Relaxed structures from a DFT study of anatase TiO2; (001) film strained 50% of the way to the lattice of SrRuO3

They can include metastable forms, forms that only their symmetry keeps from distorting, and reference structures, such as a clean host or a free molecule. Many lattices were held, and may come from another functional. Learned potentials proposed many of the starting structures, and made any amorphous part.

A crystal, started in the anatase structure (TiO2), relaxed in PBEsol while clamped as a (001) film:
{"group": "I4_1/amd", "origin": 2, "cell": {"a": 3.835, "c": 9.321}, "sites": [["O", "8e", 0, 0.25, 0.1643], ["Ti", "4b", 0, 0.25, 0.375]]}

A crystal, started in the anatase structure (TiO2), relaxed in r2SCAN+rVV10 while clamped as a (001) film:
{"group": "I4_1/amd", "origin": 2, "cell": {"a": 3.842, "c": 9.3}, "sites": [["O", "8e", 0, 0.25, 0.1639], ["Ti", "4b", 0, 0.25, 0.375]]}

A crystal, started in the anatase structure (TiO2), relaxed in LDA while clamped as a (001) film:
{"group": "I4_1/amd", "origin": 2, "cell": {"a": 3.803, "c": 9.238}, "sites": [["O", "8e", 0, 0.25, 0.1638], ["Ti", "4b", 0, 0.25, 0.375]]}
